Relaxed structures from a DFT study of CH3CH2CH2CH2 adsorbed on Sc/Si-terminated ScSi(010) (axes c < a < b)

They can include metastable forms and reference structures, such as a clean host or a free molecule. Learned potentials proposed many of the starting structures, and made any amorphous part.

A slab (C4H9Sc32Si32), relaxed in rev-vdW-DF2 with the first 32 atoms held:
77
Lattice="10.8048 0 0 -0.896 10.7675 0 0 0 27.5" pbc="T T F"
Sc 0.619 0.673 6
Sc 6.022 0.673 6
Sc 3.096 3.365 6
Sc 8.499 3.365 6
Sc 0.171 6.057 6
Sc 5.574 6.057 6
Sc 2.648 8.749 6
Sc 8.051 8.749 6
Si 3.321 0.673 6.562
Si 8.723 0.673 6.562
Si 0.395 3.365 6.562
Si 5.798 3.365 6.562
Si 2.873 6.057 6.562
Si 8.275 6.057 6.562
Si -0.053 8.749 6.562
Si 5.35 8.749 6.562
Si 4.559 2.019 8.182
Si 9.961 2.019 8.182
Si 1.634 4.711 8.182
Si 7.036 4.711 8.182
Si 4.111 7.403 8.182
Si 9.514 7.403 8.182
Si 1.186 10.095 8.182
Si 6.588 10.095 8.182
Sc 1.858 2.019 8.744
Sc 7.26 2.019 8.744
Sc 4.335 4.711 8.744
Sc 9.738 4.711 8.744
Sc 1.41 7.403 8.744
Sc 6.812 7.403 8.744
Sc 3.887 10.095 8.744
Sc 9.289 10.095 8.744
Sc 4.58 2.002 10.926
Sc 1.636 4.712 10.944
Sc 7.037 4.71 10.937
Sc 9.495 7.421 10.926
Sc 1.186 10.095 10.937
Sc 6.587 10.093 10.936
Sc 9.979 2.037 10.956
Sc 4.095 7.385 10.958
Si 1.867 2.014 11.492
Si 7.285 2.021 11.502
Si 4.343 4.703 11.494
Si 9.732 4.719 11.493
Si 1.402 7.409 11.495
Si 6.792 7.4 11.503
Si 3.887 10.074 11.503
Si 9.29 10.119 11.502
Si 3.161 3.304 13.069
Si 0.107 6.115 13.07
Si 0.628 0.715 13.175
Si 6.039 0.657 13.16
Si 8.541 3.377 13.176
Si 5.538 6.044 13.178
Si 2.639 8.711 13.178
Si 8.035 8.764 13.16
Sc 3.339 0.649 13.568
Sc 8.736 0.686 13.592
Sc 5.828 3.347 13.569
Sc 8.25 6.072 13.568
Sc 5.338 8.735 13.593
Sc -0.072 8.777 13.569
Sc 0.544 3.524 13.721
Sc 2.743 5.915 13.716
C 1.78 4.864 15.568
H 1.129 2.799 15.765
H -0.212 4.021 15.785
H 2.815 4.65 15.917
H 1.473 5.871 15.926
C 0.841 3.825 16.14
H 0.065 1.61 17.686
H 9.55 2.8 17.709
C 0.738 3.683 17.665
C 10.564 2.59 18.086
H 1.746 3.474 18.061
H 0.435 4.657 18.083
H 10.503 2.501 19.18

A slab (C4H9Sc32Si32), relaxed in rev-vdW-DF2 with the first 32 atoms held:
77
Lattice="10.8048 0 0 -0.896 10.7675 0 0 0 27.5" pbc="T T F"
Sc 0.619 0.673 6
Sc 6.022 0.673 6
Sc 3.096 3.365 6
Sc 8.499 3.365 6
Sc 0.171 6.057 6
Sc 5.574 6.057 6
Sc 2.648 8.749 6
Sc 8.051 8.749 6
Si 3.321 0.673 6.562
Si 8.723 0.673 6.562
Si 0.395 3.365 6.562
Si 5.798 3.365 6.562
Si 2.873 6.057 6.562
Si 8.275 6.057 6.562
Si -0.053 8.749 6.562
Si 5.35 8.749 6.562
Si 4.559 2.019 8.182
Si 9.961 2.019 8.182
Si 1.634 4.711 8.182
Si 7.036 4.711 8.182
Si 4.111 7.403 8.182
Si 9.514 7.403 8.182
Si 1.186 10.095 8.182
Si 6.588 10.095 8.182
Sc 1.858 2.019 8.744
Sc 7.26 2.019 8.744
Sc 4.335 4.711 8.744
Sc 9.738 4.711 8.744
Sc 1.41 7.403 8.744
Sc 6.812 7.403 8.744
Sc 3.887 10.095 8.744
Sc 9.289 10.095 8.744
Sc 4.559 2.02 10.949
Sc 9.958 2.019 10.936
Sc 1.614 4.73 10.924
Sc 4.112 7.403 10.938
Sc 9.515 7.405 10.935
Sc 6.605 10.078 10.928
Sc 7.016 4.691 10.957
Sc 1.203 10.112 10.959
Si 1.85 2.026 11.49
Si 7.263 2.012 11.492
Si 4.328 4.716 11.495
Si 9.712 4.71 11.5
Si 1.411 7.425 11.502
Si 6.812 7.377 11.503
Si 3.897 10.09 11.497
Si 9.31 10.097 11.502
Si 6.087 0.621 13.075
Si 3.024 3.427 13.059
Si 0.657 0.688 13.177
Si 8.453 3.353 13.163
Si 5.565 6.014 13.177
Si 0.153 6.073 13.159
Si 8.067 8.732 13.161
Si 2.658 8.79 13.18
Sc 8.751 0.657 13.564
Sc 0.361 3.382 13.565
Sc 8.263 6.043 13.592
Sc 2.853 6.082 13.565
Sc 5.369 8.722 13.57
Sc -0.04 8.764 13.594
Sc 3.45 0.823 13.719
Sc 5.622 3.203 13.775
C 4.32 1.956 15.587
H 6.997 2.729 15.634
H 4.765 4.112 15.609
H 3.218 1.967 15.767
H 4.739 1.038 16.049
C 4.929 3.186 16.249
H 6.912 5.159 16.422
C 6.426 3.04 16.544
C 7.063 4.307 17.108
H 6.562 2.189 17.234
H 4.414 3.489 17.18
H 8.145 4.18 17.261
H 6.61 4.581 18.074

A slab (C4H9Sc32Si32), relaxed in rev-vdW-DF2 with the first 32 atoms held:
77
Lattice="10.8048 0 0 -0.896 10.7675 0 0 0 27.5" pbc="T T F"
Sc 0.619 0.673 6
Sc 6.022 0.673 6
Sc 3.096 3.365 6
Sc 8.499 3.365 6
Sc 0.171 6.057 6
Sc 5.574 6.057 6
Sc 2.648 8.749 6
Sc 8.051 8.749 6
Si 3.321 0.673 6.562
Si 8.723 0.673 6.562
Si 0.395 3.365 6.562
Si 5.798 3.365 6.562
Si 2.873 6.057 6.562
Si 8.275 6.057 6.562
Si -0.053 8.749 6.562
Si 5.35 8.749 6.562
Si 4.559 2.019 8.182
Si 9.961 2.019 8.182
Si 1.634 4.711 8.182
Si 7.036 4.711 8.182
Si 4.111 7.403 8.182
Si 9.514 7.403 8.182
Si 1.186 10.095 8.182
Si 6.588 10.095 8.182
Sc 1.858 2.019 8.744
Sc 7.26 2.019 8.744
Sc 4.335 4.711 8.744
Sc 9.738 4.711 8.744
Sc 1.41 7.403 8.744
Sc 6.812 7.403 8.744
Sc 3.887 10.095 8.744
Sc 9.289 10.095 8.744
Sc 4.578 2.001 10.926
Sc 1.633 4.71 10.944
Sc 7.036 4.711 10.937
Sc 9.494 7.42 10.927
Sc 1.186 10.094 10.937
Sc 6.59 10.096 10.936
Sc 9.978 2.036 10.958
Sc 4.094 7.384 10.956
Si 1.867 2.012 11.494
Si 7.281 2.021 11.503
Si 4.341 4.703 11.492
Si 9.73 4.719 11.494
Si 1.402 7.408 11.493
Si 6.788 7.4 11.502
Si 3.887 10.07 11.502
Si 9.29 10.115 11.503
Si 3.163 3.306 13.068
Si 0.108 6.117 13.071
Si 0.629 0.71 13.178
Si 6.039 0.657 13.16
Si 8.536 3.378 13.178
Si 5.532 6.045 13.175
Si 2.64 8.705 13.176
Si 8.034 8.764 13.16
Sc 3.341 0.645 13.569
Sc 8.736 0.687 13.593
Sc 5.823 3.349 13.568
Sc 8.245 6.074 13.569
Sc 5.338 8.735 13.591
Sc -0.07 8.773 13.569
Sc 0.526 3.505 13.713
Sc 2.725 5.895 13.726
C 1.502 4.541 15.559
H 3.508 5.356 15.763
H 2.174 6.584 15.83
H 1.789 3.513 15.872
H 0.473 4.763 15.921
C 2.466 5.545 16.154
C 2.617 5.606 17.684
H 4.191 4.109 17.843
H 3.263 6.462 17.944
H 2.552 3.459 18.072
H 1.625 5.809 18.122
C 3.2 4.325 18.274
H 3.319 4.409 19.363

A slab (C4H9Sc32Si32), relaxed in rev-vdW-DF2 with the first 32 atoms held:
77
Lattice="10.8048 0 0 -0.896 10.7675 0 0 0 27.5" pbc="T T F"
Sc 0.619 0.673 6
Sc 6.022 0.673 6
Sc 3.096 3.365 6
Sc 8.499 3.365 6
Sc 0.171 6.057 6
Sc 5.574 6.057 6
Sc 2.648 8.749 6
Sc 8.051 8.749 6
Si 3.321 0.673 6.562
Si 8.723 0.673 6.562
Si 0.395 3.365 6.562
Si 5.798 3.365 6.562
Si 2.873 6.057 6.562
Si 8.275 6.057 6.562
Si -0.053 8.749 6.562
Si 5.35 8.749 6.562
Si 4.559 2.019 8.182
Si 9.961 2.019 8.182
Si 1.634 4.711 8.182
Si 7.036 4.711 8.182
Si 4.111 7.403 8.182
Si 9.514 7.403 8.182
Si 1.186 10.095 8.182
Si 6.588 10.095 8.182
Sc 1.858 2.019 8.744
Sc 7.26 2.019 8.744
Sc 4.335 4.711 8.744
Sc 9.738 4.711 8.744
Sc 1.41 7.403 8.744
Sc 6.812 7.403 8.744
Sc 3.887 10.095 8.744
Sc 9.289 10.095 8.744
Sc 9.941 2.038 10.923
Sc 1.634 4.713 10.939
Sc 7.039 4.71 10.938
Sc 4.131 7.385 10.926
Sc 1.186 10.094 10.942
Sc 6.585 10.094 10.939
Sc 4.544 1.998 10.957
Sc 9.533 7.419 10.96
Si 1.851 2.026 11.486
Si 7.238 2.017 11.506
Si 4.335 4.687 11.503
Si 9.739 4.732 11.508
Si 1.419 7.398 11.497
Si 6.836 7.404 11.504
Si 3.891 10.087 11.495
Si 9.28 10.101 11.486
Si 0.553 0.732 13.041
Si 2.716 8.688 13.069
Si 5.976 0.658 13.184
Si 3.088 3.32 13.17
Si 8.483 3.379 13.165
Si 5.592 6.04 13.161
Si 0.183 6.1 13.186
Si 8.097 8.763 13.179
Sc 8.697 0.687 13.568
Sc 5.783 3.348 13.594
Sc 0.38 3.385 13.578
Sc 2.893 6.03 13.571
Sc 8.29 6.072 13.596
Sc 5.378 8.732 13.572
Sc 3.17 0.514 13.722
Sc 0.093 8.914 13.723
C 1.212 9.98 15.595
H 1.766 1.838 15.65
H 1.169 8.878 15.8
H 2.249 10.204 15.947
H -0.808 10.677 16.001
H 10.277 2.298 16.536
C 0.199 10.726 16.473
C 1.468 1.43 16.643
C 0.349 2.299 17.209
H 2.37 1.505 17.276
H 0.669 3.344 17.347
H 0.081 10.268 17.475
H 0.005 1.924 18.186

A slab (C4H9Sc32Si32), relaxed in rev-vdW-DF2 with the first 32 atoms held:
77
Lattice="10.8048 0 0 -0.896 10.7675 0 0 0 27.5" pbc="T T F"
Sc 0.619 0.673 6
Sc 6.022 0.673 6
Sc 3.096 3.365 6
Sc 8.499 3.365 6
Sc 0.171 6.057 6
Sc 5.574 6.057 6
Sc 2.648 8.749 6
Sc 8.051 8.749 6
Si 3.321 0.673 6.562
Si 8.723 0.673 6.562
Si 0.395 3.365 6.562
Si 5.798 3.365 6.562
Si 2.873 6.057 6.562
Si 8.275 6.057 6.562
Si -0.053 8.749 6.562
Si 5.35 8.749 6.562
Si 4.559 2.019 8.182
Si 9.961 2.019 8.182
Si 1.634 4.711 8.182
Si 7.036 4.711 8.182
Si 4.111 7.403 8.182
Si 9.514 7.403 8.182
Si 1.186 10.095 8.182
Si 6.588 10.095 8.182
Sc 1.858 2.019 8.744
Sc 7.26 2.019 8.744
Sc 4.335 4.711 8.744
Sc 9.738 4.711 8.744
Sc 1.41 7.403 8.744
Sc 6.812 7.403 8.744
Sc 3.887 10.095 8.744
Sc 9.289 10.095 8.744
Sc 4.565 2.017 10.93
Sc 9.964 2.023 10.943
Sc 1.631 4.71 10.945
Sc 7.035 4.71 10.935
Sc 4.107 7.4 10.949
Sc 9.51 7.409 10.931
Sc 1.185 10.094 10.936
Sc 6.59 10.097 10.937
Si 1.862 2.021 11.492
Si 7.268 2.022 11.496
Si 4.333 4.71 11.511
Si 9.739 4.716 11.494
Si 1.408 7.402 11.513
Si 6.806 7.401 11.494
Si 3.885 10.089 11.494
Si 9.291 10.102 11.497
Si 3.11 3.344 13.116
Si 0.148 6.074 13.119
Si 0.623 0.686 13.161
Si 6.026 0.67 13.155
Si 8.511 3.369 13.16
Si 5.573 6.055 13.152
Si 2.645 8.753 13.153
Si 8.046 8.753 13.155
Sc 3.328 0.671 13.567
Sc 8.725 0.677 13.577
Sc 0.424 3.392 13.639
Sc 5.809 3.355 13.573
Sc 8.269 6.064 13.565
Sc 5.348 8.748 13.582
Sc -0.063 8.758 13.576
Sc 2.839 6.032 13.78
H -0.065 4.402 15.519
H 1.32 3.243 15.88
C 2.522 5.632 15.954
H 3.4 4.954 16.069
C 0.597 3.974 16.315
H 2.881 6.637 16.28
H 9.93 2.455 16.876
C 1.389 5.171 16.865
H 0.671 5.999 17.015
C 10.513 3.268 17.335
H 9.802 3.978 17.785
H 1.743 4.897 17.88
H 0.313 2.838 18.147
